Relaxed surfaces of Hf2TiC2 (C2/m)

Miller indices refer to the conventional cell with roughly a = 10.3 Å, b = 4.6 Å, c = 6.4 Å, beta = 112.2°. A slab's termination, or an adsorbate's site, needn't be the most stable one. Unless it was free, the lattice is the bulk crystal's, which may come from another functional.

A (010) slab (16 C, 16 Hf and 8 Ti atoms), relaxed in RPBE:
40
Lattice="6.4347 0 0 -2.504 9.6051 0 0 0 21.9895" pbc="T T F"
C 0.114 1.63 7.445
C 3.817 7.975 7.445
C 0.305 4.837 7.473
C 3.626 4.768 7.473
Hf 4.908 0.135 7.608
Hf 1.857 3.204 7.606
Ti 5.249 3.371 7.566
Ti -1.319 6.234 7.566
Hf 2.074 6.401 7.606
Hf -0.977 9.47 7.608
C 4.789 0.061 9.823
Ti 3.186 1.461 9.766
C 1.855 3.17 9.806
C 2.075 6.435 9.806
Ti 0.744 8.144 9.766
C -0.858 9.545 9.823
Hf 0.09 1.625 9.856
Hf 3.542 4.661 9.856
Hf 0.388 4.944 9.856
Hf 3.841 7.98 9.856
Hf 4.858 0.142 12.134
Hf 1.875 3.178 12.133
Hf 2.055 6.427 12.133
Hf -0.927 9.463 12.134
C 0.11 1.632 12.183
Ti 5.214 3.341 12.223
C 3.611 4.742 12.167
C 0.319 4.863 12.167
Ti -1.283 6.264 12.223
C 3.821 7.973 12.183
Ti 3.151 1.431 14.424
Hf 0.109 1.598 14.383
Hf 3.492 4.667 14.382
Hf 0.438 4.938 14.382
Hf 3.822 8.007 14.383
Ti 0.78 8.174 14.424
C 4.774 0.035 14.516
C 1.851 3.172 14.544
C 2.079 6.433 14.544
C -0.843 9.57 14.516

A (010) slab with H added as an adsorbate (16 C, 1 H, 16 Hf and 8 Ti atoms), relaxed in RPBE with the first 20 atoms held:
41
Lattice="6.4347 0 0 -2.504 9.6051 0 0 0 21.9895" pbc="T T F"
C 0.114 1.63 6.195
C 0.305 4.837 6.223
C 3.626 4.768 6.223
C 3.817 7.975 6.195
Ti 5.249 3.371 6.316
Ti -1.319 6.234 6.316
Hf 4.908 0.135 6.358
Hf 1.857 3.204 6.356
Hf 2.074 6.401 6.356
Hf -0.977 9.47 6.358
Ti 3.186 1.461 8.516
Ti 0.744 8.144 8.516
C 4.789 0.061 8.573
Hf 0.09 1.625 8.606
C 1.855 3.17 8.556
Hf 3.542 4.661 8.606
Hf 0.388 4.944 8.606
C 2.075 6.435 8.556
Hf 3.841 7.98 8.606
C -0.858 9.545 8.573
Hf 4.858 0.141 10.879
C 0.109 1.635 10.928
Hf 1.873 3.186 10.89
Ti 5.21 3.342 10.934
C 3.613 4.74 10.93
C 0.319 4.865 10.93
Ti -1.278 6.264 10.934
Hf 2.058 6.418 10.89
C 3.821 7.97 10.928
Hf -0.928 9.464 10.88
Hf 0.113 1.599 13.125
Hf 3.816 8.008 13.124
Ti 3.141 1.431 13.17
Hf 3.536 4.673 13.184
Hf 0.397 4.929 13.184
Ti 0.788 8.173 13.168
C 4.771 0.033 13.257
C 1.85 3.167 13.304
C 2.082 6.437 13.302
C -0.843 9.571 13.258
H -1.248 4.805 14.438

A (010) slab with OH added as an adsorbate (16 C, 1 H, 16 Hf, 1 O and 8 Ti atoms), relaxed in RPBE with the first 20 atoms held:
42
Lattice="6.4347 0 0 -2.504 9.6051 0 0 0 21.9895" pbc="T T F"
C 0.114 1.63 6.195
C 0.305 4.837 6.223
C 3.626 4.768 6.223
C 3.817 7.975 6.195
Ti 5.249 3.371 6.316
Ti -1.319 6.234 6.316
Hf 4.908 0.135 6.358
Hf 1.857 3.204 6.356
Hf 2.074 6.401 6.356
Hf -0.977 9.47 6.358
Ti 3.186 1.461 8.516
Ti 0.744 8.144 8.516
C 4.789 0.061 8.573
Hf 0.09 1.625 8.606
C 1.855 3.17 8.556
Hf 3.542 4.661 8.606
Hf 0.388 4.944 8.606
C 2.075 6.435 8.556
Hf 3.841 7.98 8.606
C -0.858 9.545 8.573
Hf 4.857 0.142 10.876
C 0.108 1.635 10.925
Hf 1.875 3.189 10.895
Ti 5.215 3.348 10.947
C 3.613 4.743 10.935
C 0.322 4.863 10.934
Hf 2.06 6.413 10.893
C 3.819 7.97 10.924
Hf -0.929 9.466 10.875
Ti -1.278 6.26 10.951
Hf 0.119 1.592 13.117
Hf 3.804 8.018 13.113
Ti 3.135 1.424 13.167
Hf 3.538 4.67 13.217
Hf 0.403 4.92 13.217
Ti 0.784 8.172 13.16
C 4.768 0.036 13.258
C 1.854 3.173 13.307
C 2.081 6.425 13.315
C -0.846 9.564 13.254
O 5.195 4.692 14.695
H -1.279 5.262 15.48

A (010) slab (20 C, 20 Hf and 10 Ti atoms), relaxed in r2SCAN:
50
Lattice="6.3748 0 0 -2.4568 9.5189 0 0 0 24.2407" pbc="T T F"
C 0.121 1.615 7.465
C 3.604 4.727 7.489
C 0.314 4.792 7.489
C 3.797 7.904 7.465
Hf 4.857 0.141 7.609
Hf 1.852 3.172 7.602
Ti 5.206 3.339 7.584
Ti -1.288 6.18 7.584
Hf 2.065 6.347 7.602
Hf -0.939 9.378 7.609
C 4.743 0.051 9.808
Ti 3.163 1.45 9.757
Hf 0.092 1.61 9.835
C 1.842 3.14 9.785
Hf 3.514 4.609 9.836
Hf 0.404 4.91 9.836
C 2.076 6.379 9.785
Hf 3.826 7.909 9.835
Ti 0.755 8.068 9.757
C -0.825 9.468 9.808
Hf 4.827 0.141 12.12
C 0.097 1.626 12.12
Hf 1.853 3.157 12.12
Ti 5.153 3.301 12.12
C 3.602 4.705 12.12
C 0.316 4.814 12.12
Ti -1.235 6.218 12.12
Hf 2.065 6.361 12.12
C 3.821 7.893 12.12
Hf -0.909 9.378 12.12
C 4.743 0.051 14.432
Hf 0.092 1.61 14.405
Hf 3.514 4.609 14.405
Hf 0.404 4.91 14.405
Hf 3.826 7.909 14.405
C -0.825 9.468 14.432
Ti 3.163 1.45 14.484
C 1.842 3.14 14.456
C 2.076 6.379 14.456
Ti 0.755 8.068 14.484
Hf 4.857 0.141 16.632
Hf 1.852 3.172 16.639
Hf 2.065 6.347 16.639
Hf -0.939 9.378 16.632
Ti 5.206 3.339 16.657
Ti -1.288 6.18 16.657
C 0.121 1.615 16.776
C 3.604 4.727 16.752
C 0.314 4.792 16.752
C 3.797 7.904 16.776

A (20-1) slab (12 C, 12 Hf and 6 Ti atoms), relaxed in r2SCAN:
30
Lattice="4.6204 0 0 2.3102 6.4925 0 0 0 27.0518" pbc="T T F"
C 4.62 1.156 7.677
C 4.62 5.336 7.666
Hf 2.31 1.106 7.803
Ti 4.62 3.26 7.768
Hf 2.31 5.371 7.832
Hf 4.62 1.145 9.935
C 2.31 1.141 10.025
C 2.31 5.373 10.033
Hf 4.62 5.395 10.045
Ti 2.31 3.252 10.155
Ti 2.31 1.11 12.166
C 2.31 3.183 12.341
C 4.62 5.46 12.347
Hf 2.31 5.429 12.355
Hf 4.62 3.182 12.506
Hf 4.62 5.489 14.545
Hf 2.31 3.242 14.697
C 4.62 3.212 14.705
C 2.31 5.489 14.711
Ti 4.62 1.069 14.886
Ti 2.31 5.419 16.897
C 4.62 1.038 17.027
C 2.31 3.299 17.019
Hf 4.62 3.276 17.007
Hf 2.31 1.034 17.117
Hf 4.62 1.073 19.249
Hf 2.31 3.301 19.22
Ti 4.62 5.412 19.284
C 2.31 1.023 19.375
C 4.62 3.336 19.386

A (001) slab (12 C, 12 Hf and 6 Ti atoms), relaxed in r2SCAN:
30
Lattice="4.6204 0 0 -2.3102 5.1468 0 0 0 31.5605" pbc="T T F"
Ti 2.31 2.442 7.627
C 2.31 0.638 8.316
Hf 0 0.567 8.467
C 2.31 3.632 9.272
Hf 0 3.655 9.39
C 0 1.55 10.413
Hf 2.31 1.546 10.479
C 0 4.579 11.428
Hf 2.31 4.706 11.372
Ti 0 2.611 12.268
Ti 2.31 0.127 13.405
C 0 3.311 14.242
Hf 2.31 3.166 14.296
Hf 0 1.2 15.266
C 2.31 1.178 15.258
Hf 0 4.241 16.294
C 2.31 4.263 16.302
C 0 2.13 17.319
Hf 2.31 2.275 17.264
Ti 0 0.167 18.155
Ti 0 2.83 19.292
C 0 0.862 20.133
Hf 2.31 0.735 20.188
C 0 3.891 21.148
Hf 2.31 3.895 21.081
Hf 0 1.786 22.17
C 2.31 1.809 22.289
Hf 0 4.874 23.094
C 2.31 4.803 23.244
Ti 2.31 2.999 23.933

A (101) slab (20 C, 20 Hf and 10 Ti atoms), relaxed in r2SCAN:
50
Lattice="4.6204 0 0 0 14.0197 0 0 0 23.8039" pbc="T T F"
C 2.31 1.217 7.458
C 0 12.82 7.544
Hf 0 0.994 7.559
Ti 2.31 3.23 7.644
C 0 8.155 7.584
C 2.31 10.516 7.634
Hf 2.31 12.796 7.649
Ti 0 6.12 7.657
Hf 2.31 8.379 7.769
Hf 0 10.546 7.787
C 2.31 3.472 9.649
C 0 5.87 9.636
Hf 0 3.49 9.699
Hf 2.31 5.704 9.663
Hf 2.31 1.134 9.808
C 0 1.169 9.766
Ti 0 8.042 9.757
Ti 2.31 10.663 9.805
C 2.31 12.829 9.829
Hf 0 12.977 9.878
Hf 0 10.37 11.849
Ti 0 1.351 11.882
C 0 3.491 11.937
Hf 0 5.841 11.912
C 2.31 5.851 11.936
C 0 8.158 11.868
Hf 2.31 8.168 11.892
C 2.31 10.518 11.867
Ti 2.31 12.658 11.922
Hf 2.31 3.639 11.954
Hf 2.31 1.032 13.926
C 0 1.18 13.975
Ti 0 3.346 13.999
Ti 2.31 5.968 14.047
C 2.31 12.84 14.038
Hf 0 12.875 13.996
Hf 0 8.305 14.141
Hf 2.31 10.52 14.105
C 2.31 8.139 14.167
C 0 10.538 14.155
Hf 2.31 3.463 16.017
Hf 0 5.631 16.035
Ti 2.31 7.889 16.147
Hf 0 1.214 16.155
C 0 3.493 16.17
C 2.31 5.854 16.22
Ti 0 10.78 16.16
Hf 2.31 13.015 16.245
C 2.31 1.189 16.26
C 0 12.792 16.346

A (201) slab (16 C, 16 Hf and 8 Ti atoms), relaxed in r2SCAN:
40
Lattice="4.6204 0 0 -2.3102 9.5971 0 0 0 27.0217" pbc="T T F"
Ti 2.31 7.794 7.575
C 0 0.095 7.994
Hf 2.31 0.234 8.245
C 2.31 2.345 8.565
Hf 0 2.328 8.74
C 0 4.575 8.984
Hf 2.31 4.544 9.066
Hf 0 6.732 9.422
C 2.31 6.925 9.394
Ti 2.31 9.043 10.083
Ti 2.31 2.007 10.711
C 2.31 4.115 11.22
Hf 0 4.261 11.289
C 0 6.433 11.685
Hf 2.31 6.417 11.67
Hf 0 8.705 12.149
C 2.31 8.695 12.14
Hf 0 1.263 12.63
C 2.31 1.407 12.683
Ti 2.31 3.477 13.227
Ti 0 6.12 13.794
C 0 8.19 14.338
Hf 2.31 8.334 14.392
C 0 0.902 14.882
Hf 2.31 0.892 14.873
C 2.31 3.164 15.337
Hf 0 3.18 15.352
Hf 2.31 5.336 15.733
C 0 5.482 15.802
Ti 0 7.59 16.31
Ti 0 0.554 16.939
C 0 2.672 17.628
Hf 2.31 2.865 17.6
C 2.31 5.022 18.037
Hf 0 5.053 17.956
Hf 2.31 7.269 18.282
C 0 7.252 18.457
Hf 0 9.363 18.777
C 2.31 9.502 19.028
Ti 0 1.803 19.446

A (20-1) slab (12 C, 12 Hf and 6 Ti atoms), relaxed in r2SCAN:
30
Lattice="4.6204 0 0 2.3102 6.4925 0 0 0 26.973" pbc="T T F"
Hf 4.62 1.061 7.552
C 2.31 1.15 7.599
C 2.31 5.372 7.57
Hf 4.62 5.417 7.759
Ti 2.31 3.247 7.906
Ti 2.31 1.105 9.824
C 4.62 5.469 9.946
C 2.31 3.182 9.981
Hf 2.31 5.464 10.016
Hf 4.62 3.189 10.104
Hf 4.62 5.492 12.173
Hf 2.31 3.242 12.317
C 4.62 3.212 12.332
C 2.31 5.486 12.331
Ti 4.62 1.09 12.511
Ti 2.31 5.425 14.462
C 4.62 1.029 14.642
C 2.31 3.303 14.641
Hf 4.62 3.273 14.656
Hf 2.31 1.023 14.8
Hf 2.31 3.326 16.869
C 2.31 1.046 17.027
Hf 4.62 1.051 16.957
C 4.62 3.332 16.992
Ti 4.62 5.41 17.149
Ti 4.62 3.268 19.067
Hf 2.31 1.098 19.214
C 4.62 1.143 19.403
C 4.62 5.365 19.374
Hf 2.31 5.454 19.421

A (11-1) slab (12 C, 12 Hf and 6 Ti atoms), relaxed in r2SCAN:
30
Lattice="5.6415 0 0 1.5359 6.7179 0 0 0 25.4911" pbc="T T F"
Hf 0.525 1.692 7.682
Hf 3.227 3.277 8.268
C 6.979 6.502 8.315
C 2.327 1.33 8.741
Ti 6.218 4.644 8.759
C 5.125 2.754 9.253
Ti 2.999 6.177 9.367
Hf 4.142 0.786 9.885
C 2.291 4.265 9.958
Hf 1.417 2.293 10.647
Hf 4.203 3.765 11.206
C 3.335 1.799 11.843
Hf 1.439 5.244 11.878
C 6.086 3.277 12.45
Ti 4.228 6.654 12.539
Ti 5.128 1.432 12.952
C 3.271 4.809 13.041
Hf 2.276 2.842 13.613
C 6.022 6.287 13.648
Hf 5.154 4.321 14.285
Hf 2.298 5.793 14.844
C 1.424 3.821 15.533
Hf 3.679 0.582 15.606
Ti 0.716 1.909 16.124
C 4.232 5.332 16.238
Ti 3.139 3.442 16.732
C 5.493 0.038 16.75
C 2.378 1.583 17.176
Hf 6.129 4.809 17.223
Hf 3.19 6.393 17.809

A (11-4) slab (28 C, 28 Hf and 14 Ti atoms), relaxed in r2SCAN:
70
Lattice="5.6415 0 0 1.5014 16.9269 0 0 0 27.5409" pbc="T T F"
Ti 2.359 13.667 7.651
Hf 4.969 12.326 7.961
Hf 2.322 10.784 8.51
C 4.067 14.182 8.565
C 1.284 12.629 9.044
Ti 4.673 0.722 9.129
Hf 3.182 16.108 9.446
C 4.143 11.147 9.563
Hf 6.001 14.604 9.871
C 0.675 1.18 10.038
C 1.608 9.693 10.207
Hf 3.229 13.086 10.479
C 5.085 16.63 10.499
Ti 2.783 4.671 10.623
Hf 5.96 11.472 10.791
Hf 5.452 3.125 10.941
C 2.285 15.058 11.132
Ti 3.284 10.101 11.211
Hf 2.626 1.615 11.346
C 4.447 5.09 11.518
C 5.161 13.531 11.627
Ti 0.917 8.576 11.796
Hf 5.493 0.065 11.933
C 1.714 3.627 12.001
Hf 3.614 7.056 12.332
Hf 4.107 15.471 12.317
C 4.554 2.071 12.613
Ti 1.313 13.962 12.675
Hf 0.764 5.545 12.837
C 2.596 9.062 12.913
C 1.787 0.546 13.105
Hf 3.602 4.026 13.438
C 5.466 7.531 13.421
Ti 4.555 12.549 13.355
Hf 1.77 11.094 13.736
Hf 0.731 2.468 13.805
C 2.677 6.032 14.12
Hf 4.54 9.536 14.103
Ti 3.587 1.013 14.186
C 6.355 13.016 14.436
C 5.546 4.5 14.628
Hf 1.737 8.017 14.704
C 3.588 11.491 14.928
Ti 2.689 16.527 14.866
Hf 4.528 6.506 15.208
Hf 5.536 15.019 15.224
C 6.428 9.935 15.54
Hf 2.649 13.497 15.608
Ti 1.583 4.986 15.745
C 2.981 0.031 15.914
C 3.695 8.472 16.023
Hf 5.516 11.948 16.195
Ti 4.858 3.461 16.33
C 1.717 15.431 16.409
Hf 2.69 10.437 16.6
Hf 2.182 2.09 16.75
Ti 5.359 8.891 16.918
C 4.558 13.859 17.042
Hf 4.913 0.476 17.062
C 0.893 3.869 17.334
C 1.826 12.382 17.503
Hf 3.643 15.885 17.67
C 4 2.416 17.978
Hf 6.462 14.381 18.095
Ti 3.469 12.84 18.412
C 1.217 0.933 18.497
Hf 5.82 2.778 19.031
C 5.577 16.308 18.976
Hf 3.174 1.236 19.58
Ti 1.643 16.822 19.89

A (22-3) slab (28 C, 28 Hf and 14 Ti atoms), relaxed in r2SCAN:
70
Lattice="5.6415 0 0 1.1798 15.8936 0 0 0 27.2655" pbc="T T F"
Hf 5.789 11.583 7.712
Hf 2.794 13.208 7.932
Ti 5.823 14.548 8.267
C 5.069 9.845 8.731
C 1.959 11.43 8.82
C 4.747 12.98 9.032
Hf 4.267 5.023 9.245
C 1.892 14.575 9.307
Hf 1.325 6.703 9.445
Ti 4.322 8.141 9.607
Ti 1.094 9.765 9.829
Hf 3.778 11.161 10.061
C 3.546 3.321 10.301
C 0.431 4.914 10.354
C 3.227 6.423 10.523
Hf 1.045 12.742 10.519
Hf 3.828 14.348 10.681
C 6.035 8.052 10.866
Hf 5.516 0.03 10.953
Ti 2.819 1.605 11.185
Ti 5.217 3.218 11.384
Hf 2.243 4.655 11.591
C 2.975 12.61 11.751
Hf 5.162 6.297 11.988
C 5.745 14.198 12.003
C 2.907 15.837 12.146
Hf 2.307 7.864 12.19
C 4.491 1.514 12.399
Hf 5.193 9.457 12.51
Ti 2.343 10.962 12.851
Ti 4.77 12.52 12.909
Hf 1.92 14.042 13.223
C 1.441 6.098 13.257
C 4.195 7.672 13.513
Hf 4.788 15.641 13.528
Hf 0.785 1.32 13.738
C 1.378 9.289 13.752
Hf 3.653 2.919 14.043
C 4.132 10.863 14.008
Ti 0.802 4.441 14.356
Ti 3.23 5.999 14.414
Hf 6.021 7.504 14.756
C 6.723 15.447 14.867
C 2.665 1.123 15.119
Hf 3.265 9.097 15.075
C 5.469 2.762 15.263
Hf 6.052 10.664 15.277
C 2.598 4.351 15.514
Hf 3.329 12.306 15.675
Ti 5.997 13.742 15.881
Ti 2.753 15.355 16.081
Hf 4.518 1.037 16.313
C 5.179 8.909 16.399
Hf 1.745 2.613 16.585
Hf 4.528 4.219 16.746
C 2.345 10.538 16.743
C 5.142 12.047 16.911
C 2.027 13.639 16.964
Hf 1.794 5.799 17.204
Ti 4.479 7.195 17.437
Ti 1.251 8.82 17.659
Hf 4.247 10.258 17.821
C 3.681 2.385 17.959
Hf 1.305 11.937 18.021
C 0.825 3.981 18.233
C 3.614 5.53 18.445
C 6.145 7.115 18.534
Ti 5.391 2.413 18.998
Hf 2.778 3.753 19.333
Hf 5.425 5.378 19.554

A (10-2) slab (28 C, 28 Hf and 14 Ti atoms), relaxed in r2SCAN:
70
Lattice="4.6204 0 0 0 19.0938 0 0 0 29.061" pbc="T T F"
Ti 0 6.134 7.714
C 0 4.559 8.878
C 0 7.723 8.94
Hf 2.31 4.55 9.044
Hf 2.31 7.644 9.119
Ti 2.31 1.161 9.245
C 2.31 2.785 10.444
C 2.31 18.742 10.445
Hf 0 2.86 10.538
Hf 0 9.242 10.529
C 2.31 6.062 10.623
C 2.31 9.29 10.609
Hf 0 18.717 10.615
Hf 0 6.054 10.727
Ti 0 15.336 10.819
C 0 13.822 12.022
C 0 16.978 12.01
Hf 2.31 4.436 12.134
Ti 2.31 7.578 12.092
Hf 2.31 17.037 12.116
C 0 1.15 12.165
Hf 2.31 1.174 12.235
C 0 4.331 12.217
Hf 2.31 13.784 12.201
Ti 2.31 10.395 12.351
Ti 0 2.73 13.604
C 2.31 12.094 13.622
C 2.31 8.881 13.73
Hf 0 12.119 13.697
C 2.31 15.35 13.73
Hf 0 18.65 13.697
Hf 0 8.776 13.785
Hf 0 15.358 13.792
C 2.31 18.541 13.768
Ti 0 5.605 13.891
Ti 2.31 16.921 15.17
C 0 3.985 15.293
C 0 7.176 15.331
Hf 2.31 7.168 15.269
C 0 13.645 15.331
Hf 2.31 13.75 15.276
Hf 2.31 3.876 15.364
C 0 10.431 15.439
Hf 2.31 10.407 15.364
Ti 2.31 0.702 15.457
Ti 0 12.13 16.71
Hf 0 2.258 16.826
C 2.31 18.194 16.844
C 2.31 2.282 16.896
Hf 0 5.488 16.945
Hf 0 8.742 16.86
Hf 0 18.09 16.927
C 2.31 8.704 17.039
Ti 0 14.948 16.969
C 2.31 5.548 17.051
Ti 2.31 7.19 18.242
Hf 2.31 16.471 18.334
Hf 2.31 3.808 18.446
C 0 16.464 18.438
Hf 2.31 0.571 18.523
C 0 13.235 18.452
Hf 2.31 13.283 18.532
C 0 0.647 18.617
C 0 3.784 18.616
Ti 0 2.271 19.816
Hf 0 14.882 19.942
Hf 0 17.976 20.017
C 2.31 14.803 20.121
C 2.31 17.967 20.183
Ti 2.31 16.392 21.347

A (11-3) slab (24 C, 24 Hf and 12 Ti atoms), relaxed in r2SCAN:
60
Lattice="5.6415 0 0 -2.2481 13.0584 0 0 0 27.8134" pbc="T T F"
Ti -1.379 9.489 7.653
Hf 1.232 8.122 7.821
Hf 4.234 6.525 8.209
C 0.329 9.902 8.618
C 3.191 8.307 8.927
C 0.408 6.779 9.291
Ti 4.678 0.245 9.553
Hf -0.556 11.724 9.702
C 3.521 5.27 9.785
Hf 2.262 10.183 9.964
Hf -0.509 8.61 10.404
C 0.689 0.58 10.499
Hf 2.227 6.981 10.54
Ti -0.446 5.57 10.834
C 1.346 12.13 10.803
Ti 2.812 4.002 11.24
C -1.457 10.497 11.268
Hf -0.131 2.446 11.574
C 1.419 8.928 11.596
Hf 2.639 0.878 11.857
Hf 3.254 12.341 12.262
C 4.488 4.346 12.409
Hf 0.365 10.777 12.487
C 1.726 2.78 12.724
Ti 3.21 9.238 12.681
C 4.565 1.202 13.153
Ti 0.801 7.755 13.203
Hf 3.658 6.253 13.443
C -0.452 12.689 13.486
Hf 0.784 4.639 13.723
Hf 3.609 3.095 14.09
C 2.597 8.104 14.327
Hf 0.734 1.481 14.37
Ti 1.344 13.038 14.611
C -0.172 6.532 14.66
C 2.666 4.955 15.089
Ti -1.066 11.554 15.132
Hf 1.78 10.016 15.326
C -0.096 3.389 15.404
Hf -1.109 8.452 15.551
Hf 1.754 6.857 15.956
Hf 4.524 5.289 16.239
C 0.726 11.865 16.217
C 3.601 10.296 16.546
Ti 1.581 3.733 16.574
Ti 4.838 2.165 16.98
C 0.799 8.663 17.011
Hf 2.166 0.754 17.273
C 3.704 7.155 17.314
Hf 2.654 12.183 17.409
Hf -0.117 10.61 17.85
C 0.871 2.465 18.028
Hf 2.701 9.069 18.111
Ti -0.286 7.489 18.26
C 3.985 0.955 18.523
C -1.046 12.486 18.887
C 1.816 10.891 19.195
Hf 0.159 1.209 19.605
Hf 0.913 12.671 19.992
Ti 3.523 11.304 20.16

A (11-2) slab (16 C, 16 Hf and 8 Ti atoms), relaxed in r2SCAN:
40
Lattice="5.6415 0 0 -0.3561 9.4899 0 0 0 25.4972" pbc="T T F"
Hf 1.256 7.455 7.642
Hf 4.249 5.811 7.697
Ti 4.28 8.834 7.756
C 0.421 5.845 8.81
C 3.209 7.411 8.764
C 0.35 9.027 8.777
C 3.533 4.269 8.987
Ti 5.209 4.34 10.07
Hf 2.238 5.784 10.076
Hf 5.512 1.14 10.185
Ti 2.814 2.73 10.158
Hf 2.285 9.033 10.166
Hf 5.147 7.418 10.27
C 1.724 1.246 11.377
C 4.489 2.838 11.373
C 1.436 7.493 11.5
C 4.208 9.1 11.496
Hf 0.787 2.866 12.724
Ti 3.225 7.595 12.652
Hf 0.378 9.135 12.735
Hf 3.606 1.277 12.774
Hf 3.658 4.498 12.762
Ti 0.812 6.038 12.845
C 5.471 4.533 14.001
C 2.601 6.141 13.997
C 5.545 1.305 14.124
C 2.669 2.897 14.12
Hf 4.531 6.215 15.228
Ti 1.579 1.413 15.339
Hf 4.522 3.003 15.312
Hf 1.752 4.6 15.332
Hf 1.798 7.849 15.421
Ti 4.47 9.293 15.427
C 0.504 9.364 16.51
C 3.687 4.606 16.721
C 0.827 6.222 16.733
C 3.616 7.788 16.687
Ti 5.398 4.8 17.741
Hf -0.212 7.822 17.801
Hf 2.781 6.179 17.855
